Relaxed surfaces of Ca5Mg4V6O24 (C2)

Miller indices refer to the conventional cell with roughly a = 12.3 Å, b = 13.2 Å, c = 6.8 Å, beta = 113.0°. A slab's termination, or an adsorbate's site, needn't be the most stable one. Unless it was free, the lattice is the bulk crystal's, which may come from another functional.

A (110) slab (10 Ca, 8 Mg, 48 O and 12 V atoms), relaxed in r2SCAN with the first 41 atoms held:
78
Lattice="6.8394 0 0 2.3362 8.6386 0 0 0 32.1537" pbc="T T F"
O 3.267 2.993 11.754
O 2.491 5.763 11.818
Ca 6.839 0.274 12.056
O 5.243 5.233 12.28
Mg 7.305 5.526 12.314
V 3.782 5.866 12.926
O 5.569 2.306 13.154
O 7.569 7.428 13.162
O 3.854 7.509 13.351
O 1.271 1.639 13.918
Ca 3.42 2.496 13.992
O 7.418 4.348 14.044
V 6.839 2.754 14.217
O 3.476 4.922 14.352
O 3.572 0.347 14.79
V 7.256 7.939 14.755
Mg 3.917 8.584 15.121
O 6.322 0.082 15.336
O 6.261 2.8 15.82
O 6.961 6.568 15.777
Ca 1.725 4.88 16.086
Ca 5.114 4.896 16.068
O 3.363 3.184 16.346
O 4.029 6.983 16.357
O 1.597 1.174 16.938
Mg 6.374 1.248 17.223
O 4.349 0.788 17.525
V 3.057 1.9 17.476
O 6.718 4.82 17.783
V 3.42 7.054 17.965
O 2.81 5.452 18.114
Ca 6.839 7.193 18.086
O 8.938 8.099 18.164
O 6.11 2.347 18.992
O 2.986 2.546 19.046
O 4.741 7.394 18.973
V 6.423 3.995 19.28
Mg 2.922 4.446 19.869
O 5.02 4.678 19.975
O 7.77 4.173 20.312
O 6.994 6.943 20.376
O 5.881 1.542 7.699
Ca 7.038 3.339 7.901
O 7.055 5.58 7.884
O 6.195 8.602 8.721
V 5.427 0.567 8.995
O 4.417 6.489 9.032
O 2.05 3.458 9.212
V 5.981 5.748 9.206
O 2.254 8.073 9.209
Mg 4.308 8.403 9.227
Ca 2.247 5.833 9.428
O 5.594 4.107 9.473
O 5.477 1.424 10.478
O 7.003 6.259 10.455
O 1.653 1.048 10.66
V 1.911 2.745 10.774
Mg 5.293 3.262 11.291
O 7.403 3.467 11.51
Ca 4.486 1.451 20.582
O 2.853 6.332 20.884
Mg 4.918 6.814 20.854
V 8.243 6.958 21.542
O 2.823 0.044 21.815
O 3.285 3.472 21.866
O 8.408 8.615 21.904
O 5.915 2.836 22.193
O 5.165 5.587 22.387
Ca 1.179 3.714 22.482
V 4.71 3.983 22.717
O 7.83 6.038 22.975
V 2.677 0.592 23.44
Mg 6.178 1.244 23.351
O 1.277 1.684 23.625
O 4.23 1.196 23.839
Ca 5.953 6.147 24.331
O 4.812 4.096 24.387
O 4.724 7.911 24.439

A (100) slab (10 Ca, 8 Mg, 48 O and 12 V atoms), relaxed in r2SCAN with the first 28 atoms held:
78
Lattice="6.8394 0 0 0 13.0246 0 0 0 26.0444" pbc="T T F"
O 2.81 8.248 11.35
O 6.261 4.741 11.362
O 3.363 5.376 11.506
O 6.718 7.554 11.515
O 5.233 12.996 11.994
O 1.518 0.157 12.083
O 0.155 10.857 12.075
O 3.572 2.215 12.198
Mg 4.969 11.005 12.604
Mg 1.581 2.13 12.711
O 6.322 2.374 12.783
O 2.907 10.762 12.771
V 1.446 11.663 12.842
V 4.919 1.403 12.858
V 3.057 5.151 13.202
V 6.423 7.915 13.186
O 1.597 4.25 13.273
Mg 2.922 8.642 13.334
O 5.02 8.886 13.261
Mg 6.374 4.492 13.44
O 0.931 8.727 13.846
O 4.349 4.345 13.97
O 2.986 6.669 13.961
O 6.11 6.484 14.051
O 4.625 1.041 14.53
O 1.14 11.888 14.538
O 1.693 1.735 14.695
O 5.082 11.253 14.682
O 0.421 2.055 7.499
O 3.807 11.083 7.512
Mg 5.273 1.829 7.997
O 3.282 2.13 7.954
Mg 1.834 11.239 8.025
O 6.644 10.807 8.062
V 1.735 1.704 8.477
V 5.098 11.327 8.546
O 1.633 0.038 8.757
O 4.086 5.098 8.843
O 0.624 7.645 8.834
O 5.28 12.997 8.751
O 0.534 4.675 8.993
O 4.001 8.199 9.013
Ca 2.351 6.424 9.314
Ca 5.729 6.44 9.41
O 2.171 10.244 9.622
O 5.662 2.512 9.782
Ca 0.228 9.268 10.121
O 1.462 2.438 10.196
Ca 3.695 3.56 10.246
V 0.03 3.691 10.2
V 3.444 9.253 10.159
O 4.86 10.503 10.211
Ca 6.808 0.274 10.519
Ca 4.535 6.786 15.525
O 6.482 3.991 15.833
O 3.041 8.951 15.848
Ca 0.808 10.072 15.799
V 4.473 10.204 15.844
V 1.059 2.741 15.885
Ca 4.276 2.756 15.923
O 5.68 9.024 16.262
O 2.332 3.732 16.422
Ca 5.613 12.953 16.634
Ca 2.152 12.937 16.731
O 0.503 1.686 17.031
O 3.969 11.188 17.052
O 3.879 1.132 17.211
O 0.417 11.611 17.201
O 6.062 6.485 17.294
O 2.87 6.55 17.288
V 6.245 4.815 17.498
V 2.769 8.216 17.568
O 4.699 4.295 17.982
Mg 2.669 4.727 18.019
Mg 6.07 8.341 18.047
O 1.221 8.642 18.091
O 0.696 4.571 18.532
O 4.082 8.567 18.546

A (110) slab (10 Ca, 8 Mg, 48 O and 12 V atoms), relaxed in r2SCAN with the first 37 atoms held:
78
Lattice="6.8394 0 0 2.3362 8.6386 0 0 0 31.7985" pbc="T T F"
Ca 4.061 3.7 11.842
Ca 7.45 3.716 11.824
O 5.699 2.004 12.102
O 6.365 5.803 12.113
O 6.269 8.632 12.694
Mg 1.871 0.067 12.979
V 5.393 0.72 13.232
O 9.021 8.247 13.281
O 2.214 3.64 13.539
V 5.756 5.874 13.721
Ca 2.336 6.013 13.842
O 5.146 4.272 13.87
O 4.435 6.919 13.92
O 1.606 1.167 14.748
O 7.077 6.214 14.729
O 5.322 1.366 14.802
V 1.92 2.815 15.036
Mg 5.259 3.266 15.625
O 7.356 3.498 15.731
O 3.267 2.993 16.068
O 2.491 5.763 16.132
Ca 6.839 0.274 16.369
O 5.243 5.233 16.594
Mg 7.305 5.526 16.628
V 3.782 5.866 17.24
O 5.569 2.306 17.467
O 7.569 7.428 17.476
O 3.854 7.509 17.665
O 1.271 1.639 18.232
Ca 3.42 2.496 18.306
O 7.418 4.348 18.357
V 6.839 2.754 18.531
O 3.476 4.922 18.666
O 3.572 0.347 19.104
V 7.256 7.939 19.068
Mg 3.917 8.584 19.434
O 6.322 0.082 19.65
O 4.857 4.546 7.639
O 4.329 0.581 7.681
O 7.76 4.471 7.896
Ca 4.989 7.854 8.086
Mg 2.902 4.545 8.252
V 6.24 4.725 8.625
O 1.203 1.035 8.875
O 3.134 6.407 8.917
Ca 5.746 1.265 9.27
O 6.172 6.321 9.26
O 2.969 3.189 9.715
O 3.642 0.508 9.913
V 2.34 1.61 9.993
O 6.071 3.607 9.961
V 2.783 6.837 10.532
O 8.293 7.885 10.553
Mg 6.322 7.434 10.951
O 4.177 7.584 11.162
O 2.485 5.421 11.521
O 1.771 1.705 11.603
O 6.206 2.801 20.118
O 6.949 6.604 20.137
Ca 5.252 4.939 20.269
Ca 1.886 5.082 20.38
O 3.276 3.257 20.716
O 3.9 6.85 20.744
O 1.577 1.079 21.17
Mg 6.343 1.197 21.446
O 4.303 0.919 21.828
V 2.935 1.927 21.778
O 6.682 4.989 22.195
V 3.375 7.068 22.397
Ca 6.699 7.363 22.424
O 8.849 8.081 22.519
O 2.762 5.485 22.761
O 6.437 2.345 23.071
O 2.611 2.592 23.315
O 4.665 7.446 23.373
V 6.556 3.906 23.532
Mg 3.527 4.147 23.882
O 5.287 4.342 24.569

A (120) slab (20 Ca, 16 Mg, 96 O and 24 V atoms), relaxed in r2SCAN with the first 72 atoms held:
156
Lattice="6.8394 0 0 2.5052 26.1744 0 0 0 27.4571" pbc="T T F"
O 3.402 11.589 11.476
O 5.491 19.736 11.474
O 5.315 22.786 11.544
O 3.076 14.641 11.608
Mg 5.138 14.906 11.735
O 3.933 1.118 11.858
V 5.925 24.35 11.927
O 5.699 3.211 11.955
V 2.752 8.225 12.006
O 5.943 10.709 11.981
Ca 2.505 24.441 12.086
Mg 1.871 1.094 12.151
V 2.089 21.028 12.169
O 6.685 0.561 12.287
Ca 0.611 4.92 12.252
Ca 4.061 4.898 12.264
Ca 1.253 11.494 12.33
O 1.405 9.202 12.382
V 1.615 15.028 12.425
O 2.458 6.595 12.524
O 4.604 25.272 12.456
V 5.393 1.628 12.604
Mg 6.253 8.715 12.563
V 4.672 11.664 12.627
Ca 7.008 18.191 12.598
O 4.155 8.773 12.811
Mg 5.428 21.262 12.874
O 5.251 13.227 12.985
O 7.525 21.446 13.049
O 7.246 24.341 12.99
O 6.365 6.798 13.208
O 5.402 16.427 13.159
O 3.436 20.859 13.202
O 1.687 16.441 13.364
O 1.309 13.669 13.464
O 2.214 4.287 13.848
O 1.606 1.555 14.182
O 4.094 11.184 14.157
O 2.66 23.456 14.168
O 5.322 1.725 14.298
O 5.738 19.752 14.3
O 5.146 4.776 14.368
O 5.412 22.805 14.432
Mg 7.474 23.07 14.56
O 6.269 9.282 14.682
V 5.756 6.339 14.751
O 1.196 11.375 14.78
V 5.089 16.389 14.831
O 8.279 18.873 14.805
Ca 2.336 6.431 14.911
V 1.92 3.018 14.994
Mg 4.207 9.258 14.975
O 2.182 8.725 15.111
Ca 2.947 13.084 15.077
Ca 6.398 13.062 15.089
O 3.741 17.366 15.206
Ca 3.589 19.658 15.155
V 3.951 23.191 15.249
O 4.435 7.261 15.28
O 4.794 14.759 15.349
Ca 6.839 0.181 15.423
V 7.73 9.792 15.428
Mg 1.75 16.879 15.388
V 7.008 19.828 15.452
O 6.492 16.937 15.636
Mg 5.259 3.251 15.698
O 7.077 6.33 15.814
O 7.587 21.391 15.809
O 0.517 3.436 15.873
O 3.267 2.849 16.027
O 1.862 14.962 16.033
O 7.738 24.591 15.983
O 3.463 25.981 7.529
O 4.825 16.596 7.67
O 6.809 14.014 8.292
O 4.779 6.946 8.551
O 1.17 3.482 8.656
O 6.023 11.321 8.73
O 3.258 14.544 8.669
O 0.841 6.809 8.769
V 3.789 16.124 8.877
Ca 6.852 16.183 8.887
O 2.283 17.116 9.046
Mg 2.817 6.78 9.114
V 3.054 26.061 9.077
O 5.9 0.779 9.333
O 3.781 2.579 9.306
O 6.817 18.785 9.27
O 3.94 20.016 9.258
O 6.209 21.467 9.316
V 6.535 12.803 9.391
Ca 7.677 23.176 9.419
Ca 5.969 3.193 9.544
V 6.167 6.836 9.537
Mg 2.243 18.899 9.58
Ca 4.149 22.453 9.61
O 2.782 24.329 9.604
V 2.385 3.483 9.781
V 5.635 19.876 9.772
Mg 3.92 0.675 9.867
Ca 4.853 9.932 9.925
O 1.878 0.498 10.008
O 2.933 5.084 10.137
Mg 3.099 13.277 10.133
O 4.873 16.271 10.235
O 3.058 8.331 10.335
O 8.027 12.584 10.332
O 5.198 13.291 10.4
O 6.539 24.815 10.363
O 6.007 5.382 10.512
O 6.111 8.18 10.611
O 2.292 22.229 10.951
O 1.719 3 11.31
O 7.209 15.35 11.331
O 8.62 19.521 11.44
O 4.092 24.63 16.139
O 3.716 21.889 16.369
O 4.198 9.79 16.921
O 4.247 12.608 16.933
O 5.691 1.626 16.978
O 6.417 19.378 17.021
O 5.192 4.816 17.101
O 7.661 9.746 17.129
O 2.352 5.797 17.162
O 7.496 12.895 17.239
Mg 7.274 4.9 17.275
O 1.714 17.505 17.424
V 8.044 14.497 17.579
Mg 6.509 17.333 17.604
Ca 2.803 8.181 17.742
V 7.426 24.326 17.663
Ca 4.457 14.794 17.796
O 3.349 19.821 17.757
Ca 5.245 21.055 17.849
Ca 8.781 21.645 17.755
V 4.212 11.178 17.944
O 6.776 22.731 17.971
Mg 4.121 25.16 18.045
O 1.332 0.843 18.121
V 3.815 5.265 18.079
O 6.651 15.399 18.067
O 4.543 17.212 18.148
Ca 3.606 1.815 18.238
V 3.063 18.124 18.342
O 9.055 24.153 18.313
O 6.2 25.353 18.258
V 6.711 1.871 18.405
Mg 7.586 11.268 18.356
O 0.343 3.456 18.638
O 2.418 14.515 18.705
O 2.733 11.05 18.806
O 4.086 6.716 18.889
O 5.636 11.217 18.865
O 3.434 3.944 19.018
O 5.652 1.395 19.573
O 2.635 18.274 19.881

A (13-1) slab (15 Ca, 12 Mg, 72 O and 18 V atoms), relaxed in r2SCAN with the first 48 atoms held:
117
Lattice="11.5569 0 0 -3.8547 11.9982 0 0 0 26.9533" pbc="T T F"
O 2.15 0.868 11.444
Mg 3.309 4.814 11.403
Ca 1.282 7.533 11.418
O 5.371 4.446 11.461
Ca 6.084 1.415 11.577
O 10.081 1.626 11.713
Ca 7.061 7.38 11.654
O 2.954 10.37 11.711
Mg 4.924 9.936 11.9
O -1.399 9.874 12.151
O 6.966 9.61 12.269
O 3.168 6.648 12.413
O -0.604 6.989 12.633
O 0.893 11.743 12.598
V -1.599 5.607 12.699
V 1.924 10.454 13.086
Mg -1.077 11.748 13.071
V 9.29 1.244 13.171
O 7.704 1.946 13.194
O 8.349 6.004 13.224
O 1.149 8.951 13.208
O 5.246 11.545 13.231
O 2.759 4.048 13.279
Ca 6.755 4.258 13.414
O -3.118 11.546 13.52
O 5.136 2.566 13.595
O 5.773 6.514 13.554
V 4.164 7.156 13.7
O 4.368 8.861 13.729
V 7.702 10.016 13.765
O -0.867 4.604 13.859
Mg -0.744 8.663 13.89
V 3.549 2.876 14.226
O 2.648 1.428 14.257
O -2.806 8.762 14.25
O 10.191 1.81 14.504
O 2.698 10.961 14.507
Ca 1.282 5.445 14.648
O -0.521 10.522 14.803
Mg 4.592 10.457 15.049
Ca 6.42 1.177 15.064
O 3.432 6.51 15.09
O 6.654 10.088 15.107
Ca 7.367 7.058 15.224
Ca 0.641 1.024 15.3
O 8.091 4.014 15.357
O -0.194 7.268 15.36
Mg 10.061 3.58 15.546
Ca 0.035 1.773 7.896
O 1.718 4.664 8.024
O 4.767 7.724 7.999
Ca 0.757 7.898 8.163
O 3.92 10.922 8.155
O 5.538 3.967 8.637
O 1.94 1.195 8.659
O 9.642 1.266 8.69
Mg 3.619 4.315 8.66
O -0.536 6.183 8.746
V 0.529 4.849 9.227
V 4.785 11.884 9.215
O -0.423 3.421 9.252
O 2.436 8.328 9.43
V 4.099 7.592 9.456
Ca 2.016 10.759 9.637
O 3.774 5.907 9.734
O -0.053 9.197 9.715
Mg 9.264 6.144 9.755
O -2.564 10.519 9.779
O 4.454 0.67 9.899
O 7.325 5.826 9.87
V 2.929 1.425 10.039
V 6.382 4.378 10.042
O 7.367 0.467 10.15
O 3.157 3.146 10.186
Mg 9.486 2.831 10.294
O 5.733 10.959 10.287
O 7.521 3.168 10.436
O -2.478 7.886 10.519
V -1.624 9.394 10.531
O 1.253 5.279 10.68
O 5.071 8.208 10.748
O 9.793 4.832 11.146
Ca 7.692 11.76 11.208
O 3.774 3.57 15.773
O 0.621 3.281 16.01
O 8.195 0.215 16.126
O 6.029 5.416 16.344
V -0.126 10.935 16.426
O 4.673 0.443 16.558
O -1.423 5.249 16.711
Mg 4.026 5.5 16.654
O 4.126 9.437 16.658
V 7.088 4.125 16.792
V -1.182 6.952 16.766
O 8.861 7.79 16.752
O 10.914 0.056 17.046
O 6.136 2.69 16.96
O 1.968 5.396 17.062
Mg 4.21 2.228 17.205
O 0.929 9.833 17.183
O -1.617 11.094 17.177
V 9.376 0.779 17.312
O 9.566 2.5 17.251
Ca 7.917 9.928 17.378
V 1.33 3.829 17.525
Ca 1.793 7.73 17.771
Ca 2.915 11.09 17.788
O 4.079 6.981 17.926
O 2.577 2.802 18.063
V 4.589 8.616 18.11
O 7.884 4.501 18.21
O -0.349 7.287 18.161
Mg 9.818 4.129 18.315
O 6.224 8.89 18.403
O 8.642 0.263 18.694
O 0.163 3.963 18.718
O 3.375 9.296 19.105
